Relaxed surfaces of FeCuS2 (Pmc21)

Miller indices refer to the conventional cell with roughly a = 3.7 Å, b = 6.4 Å, c = 6.1 Å. A slab's termination, or an adsorbate's site, needn't be the most stable one. Unless it was free, the lattice is the bulk crystal's, which may come from another functional.

A (010) slab with CO added as an adsorbate (1 C, 8 Cu, 8 Fe, 1 O and 16 S atoms), relaxed in r2SCAN with the first 16 atoms held:
34
Lattice="6.1466 0 0 0 7.3708 0 0 0 24.7798" pbc="T T F"
S 0.741 1.843 5.728
S 0.741 5.528 5.728
Cu 2.782 1.843 6.521
Cu 2.782 5.528 6.521
Fe 0.096 0 6.83
Fe 0.096 3.685 6.83
S 3.97 0 6.912
S 3.97 3.685 6.912
S 0.863 0 8.984
Fe 3.117 0 9.026
S 0.863 3.685 8.984
Fe 3.117 3.685 9.026
Cu 0.015 1.843 10.043
Cu 0.015 5.528 10.043
S 3.886 1.843 10.096
S 3.886 5.528 10.096
S 0.808 1.843 12.188
Cu 3.083 1.843 12.233
S 0.815 5.528 12.188
Cu 3.095 5.528 12.243
Fe 0.042 0.001 13.254
S 3.938 0.005 13.294
Fe 0.042 3.685 13.254
S 3.939 3.68 13.294
S 0.88 0.043 15.366
S 0.88 3.642 15.366
Fe 3.156 3.687 15.433
Fe 3.156 7.368 15.433
Cu 5.886 5.528 15.72
S 3.892 1.842 16.467
S 3.834 5.527 16.524
Cu 0.03 1.842 16.571
C 0.662 1.843 18.305
O 1.018 1.845 19.379

A (010) slab (8 Cu, 8 Fe and 16 S atoms), relaxed in r2SCAN with the first 16 atoms held:
32
Lattice="6.1466 0 0 0 7.3708 0 0 0 24.7798" pbc="T T F"
S 0.741 1.843 5.728
S 0.741 5.528 5.728
Cu 2.782 1.843 6.521
Cu 2.782 5.528 6.521
Fe 0.096 0 6.83
Fe 0.096 3.685 6.83
S 3.97 0 6.912
S 3.97 3.685 6.912
S 0.863 0 8.984
Fe 3.117 0 9.026
S 0.863 3.685 8.984
Fe 3.117 3.685 9.026
Cu 0.015 1.843 10.043
Cu 0.015 5.528 10.043
S 3.886 1.843 10.096
S 3.886 5.528 10.096
S 0.814 1.843 12.185
Cu 3.091 1.843 12.239
S 0.815 5.528 12.185
Cu 3.093 5.528 12.24
Fe 0.044 0 13.254
S 3.937 0 13.301
Fe 0.044 3.686 13.254
S 3.937 3.685 13.301
S 0.896 -0.001 15.368
S 0.896 3.686 15.368
Fe 3.169 -0.001 15.455
Fe 3.169 3.685 15.455
Cu 5.853 1.842 15.756
Cu 5.854 5.528 15.762
S 3.814 1.842 16.556
S 3.813 5.527 16.557
